Relaxed surfaces of ZnSiSb2 (I-42d)

Miller indices refer to the conventional cell with roughly a = 6.1 Å, c = 12.1 Å. A slab's termination, or an adsorbate's site, needn't be the most stable one. Unless it was free, the lattice is the bulk crystal's, which may come from another functional.

A (101) slab (24 Sb, 12 Si and 12 Zn atoms), relaxed in r2SCAN+rVV10:
48
Lattice="6.0367 0 0 0 13.3452 0 0 0 30.4312" pbc="T T F"
Sb 4.92 11.798 7.274
Sb 1.075 0.208 8.245
Zn 5.645 9.498 8.248
Zn 2.612 5.02 8.44
Sb 4.54 7.042 8.499
Si 3.045 11.947 9.119
Si 0.33 5.277 9.214
Sb 4.607 3.385 9.622
Sb 1.711 9.799 9.783
Si 5.892 1.176 10.375
Si 3.153 7.821 10.615
Sb 4.395 12.601 11.219
Sb 1.528 5.973 11.388
Zn 0.053 10.629 11.723
Zn 3.125 3.926 11.763
Sb 1.459 1.934 12.342
Sb 4.591 8.637 12.591
Zn 2.926 13.289 13.224
Zn 6.019 6.605 13.366
Sb 4.513 4.558 13.915
Sb 1.464 11.236 13.866
Si 0.049 2.591 14.457
Si 2.999 9.267 14.551
Sb 4.599 0.581 15.128
Sb 1.581 7.226 15.303
Si 6.018 11.885 15.88
Si 3.068 5.216 15.975
Sb 1.495 3.249 16.517
Sb 4.482 9.916 16.565
Zn 3 1.202 17.065
Zn 5.945 7.863 17.207
Sb 1.573 12.515 17.84
Sb 4.478 5.873 18.089
Zn 0.107 3.881 18.668
Zn 3.071 10.523 18.708
Sb 4.546 1.834 19.043
Sb 1.377 8.551 19.212
Si 0.135 13.331 19.816
Si 2.873 6.631 20.056
Sb 4.729 11.353 20.648
Sb 1.589 4.422 20.809
Si 3.349 2.529 21.217
Si 0.027 9.205 21.312
Sb 1.522 0.765 21.933
Zn 5.63 2.787 21.991
Sb 4.094 7.599 22.186
Zn 2.626 11.654 22.183
Sb 1.902 9.354 23.158

A (101) slab (12 Sb, 6 Si and 6 Zn atoms), relaxed in r2SCAN+rVV10 with the first 10 atoms held:
24
Lattice="6.0367 0 0 -3.0183 6.6726 0 0 0 29.7583" pbc="T T F"
Zn 3.018 3.942 11.851
Sb 1.485 1.932 12.524
Zn 0 6.596 13.197
Sb -1.509 4.575 13.891
Si 0 2.577 14.543
Sb 4.552 0.567 15.216
Si 3.018 5.23 15.889
Sb 1.509 3.232 16.54
Zn 3.018 1.211 17.235
Sb -1.534 5.874 17.907
Sb 1.913 5.26 7.226
Zn 2.573 2.913 8.178
Sb 1.303 0.454 8.39
Si 0.116 5.349 9.101
Sb -1.413 3.277 9.792
Si -0.002 1.233 10.51
Sb 1.475 5.961 11.208
Zn -0.061 3.799 18.583
Sb 4.434 1.816 19.324
Si 3.008 6.544 19.921
Sb 1.706 4.35 20.496
Si 3.202 2.458 21.567
Zn -0.086 5.579 21.796
Sb 1.214 0.737 22.072

A (100) slab (16 Sb, 8 Si and 8 Zn atoms), relaxed in r2SCAN+rVV10:
32
Lattice="6.0367 0 0 0 11.9018 0 0 0 26.3533" pbc="T T F"
Sb 1.285 9.606 7.063
Sb 5.22 7.548 7.238
Si 3.148 8.68 8.692
Si 0.48 5.809 8.835
Zn 0.429 11.333 8.824
Zn 2.197 4.044 9.013
Sb 1.451 1.582 10.02
Sb 4.589 4.578 10.081
Sb 4.398 10.468 10.11
Sb 1.686 7.428 10.41
Si 2.933 0.09 11.605
Si 5.922 2.961 11.611
Zn 6.036 9.011 11.604
Zn 3.162 5.896 11.834
Sb 4.418 1.526 13.12
Sb 1.455 4.449 13.171
Sb 4.637 7.477 13.233
Sb 1.564 10.4 13.183
Zn 5.893 11.847 14.52
Zn 3.019 3.06 14.75
Si 0.085 6.041 14.748
Si 3.133 8.912 14.743
Sb 1.333 1.477 15.943
Sb 4.657 4.517 16.243
Sb 1.567 7.533 16.333
Sb 4.466 10.529 16.273
Zn 0.821 9.995 17.34
Zn 2.589 5.382 17.529
Si 2.539 11.76 17.518
Si 5.907 2.73 17.661
Sb 3.835 1.597 19.115
Sb 1.733 3.655 19.291

A (110) slab (12 Sb, 6 Si and 6 Zn atoms), relaxed in r2SCAN+rVV10:
24
Lattice="7.3235 0 0 -2.3476 6.937 0 0 0 24.9859" pbc="T T F"
Sb -1.21 6.089 6.691
Sb 3.656 2.755 7.083
Zn 3.328 0.172 7.666
Si 5.934 3.815 7.67
Zn -2.194 6.745 9.103
Sb 0.098 2.481 9.238
Si 2.519 3.406 9.309
Sb 2.611 5.996 9.369
Sb 3.74 2.536 11.432
Zn -1.128 3.402 11.408
Sb -1.015 6.027 11.36
Si 1.428 6.879 11.498
Si -2.233 6.879 13.488
Sb 0.078 2.536 13.554
Zn 2.534 3.402 13.578
Sb 2.647 6.027 13.626
Sb -1.051 5.996 15.616
Sb 3.76 2.481 15.747
Si -1.143 3.406 15.677
Zn 1.468 6.745 15.883
Zn 6.99 0.172 17.32
Si 2.273 3.815 17.316
Sb -0.006 2.755 17.903
Sb 2.452 6.089 18.295

A (116) slab (24 Sb, 12 Si and 12 Zn atoms), relaxed in r2SCAN+rVV10 with the first 16 atoms held:
48
Lattice="8.5371 0 0 0 14.1209 0 0 0 23.7314" pbc="T T F"
Si 0 2.508 10.738
Zn 4.269 2.508 10.738
Si 2.134 9.568 10.738
Zn 6.403 9.568 10.738
Sb 4.286 5.086 11.18
Sb 8.52 5.055 11.195
Sb 2.152 12.115 11.195
Sb 6.386 12.146 11.18
Zn 2.134 5.697 12.537
Si 6.403 5.697 12.537
Zn 0 12.758 12.537
Si 4.269 12.758 12.537
Sb 0.017 1.215 12.979
Sb 4.251 1.184 12.994
Sb 6.42 8.244 12.994
Sb 2.117 8.275 12.979
Sb 6.296 6.117 7.24
Sb 4.375 13.177 7.24
Sb 2.215 5.942 7.435
Sb 8.457 13.003 7.435
Zn 7.232 3.775 7.746
Zn 3.44 10.835 7.746
Si 1.137 3.734 7.788
Si 0.997 10.794 7.788
Zn 8.408 6.34 8.808
Zn 2.263 13.4 8.808
Si 4.341 6.325 8.883
Si 6.331 13.385 8.883
Sb 6.411 1.844 9.378
Sb 2.114 1.93 9.366
Sb 4.26 8.904 9.378
Sb 0.02 8.99 9.366
Si 2.094 1.669 14.385
Zn 6.401 1.757 14.397
Si 0.04 8.729 14.385
Zn 4.27 8.818 14.397
Sb 1.925 4.222 14.76
Sb 6.223 4.435 14.842
Sb 0.209 11.283 14.76
Sb 4.448 11.495 14.842
Si 3.953 5.415 15.596
Si 6.718 12.475 15.596
Zn 8.406 5.54 15.754
Zn 2.265 12.601 15.754
Sb 7.149 0.558 16.689
Sb 3.522 7.618 16.689
Sb 1.519 0.721 16.755
Sb 0.615 7.781 16.755
